Relaxed surfaces of BeMnO3 (R-3)

Miller indices refer to the conventional cell with roughly a = 4.8 Å, c = 13.3 Å. A slab's termination, or an adsorbate's site, needn't be the most stable one. Unless it was free, the lattice is the bulk crystal's, which may come from another functional.

A (0001) slab (6 Be, 6 Mn and 18 O atoms), relaxed in r2SCAN+U:
30
Lattice="4.7008 0 0 -2.3504 4.071 0 0 0 26.2451" pbc="T T F"
Be 0 0 7.308
O 1.561 0.01 7.466
O 3.912 1.347 7.466
O 1.578 2.714 7.466
Mn 2.35 1.357 8.537
Mn 0 2.714 8.493
O 0.765 1.364 9.58
O -1.552 2.726 9.58
O 0.787 4.052 9.58
Be 0 0 9.913
Be 0 2.714 11.759
O -0.757 1.343 12.064
O 1.566 2.744 12.064
O -0.809 4.055 12.064
Mn 2.35 1.357 13.076
Mn 0 0 13.169
O 3.107 0.014 14.18
O 0.809 1.373 14.18
O 3.135 2.684 14.18
Be 0 2.714 14.486
Be 2.35 1.357 16.332
O -0.787 1.376 16.665
O 1.552 2.702 16.665
O -0.765 4.064 16.665
Mn 0 0 17.708
Mn 0 2.714 17.753
O 3.139 0.01 18.779
O 0.789 1.347 18.779
O 3.123 2.714 18.779
Be 2.35 1.357 18.938
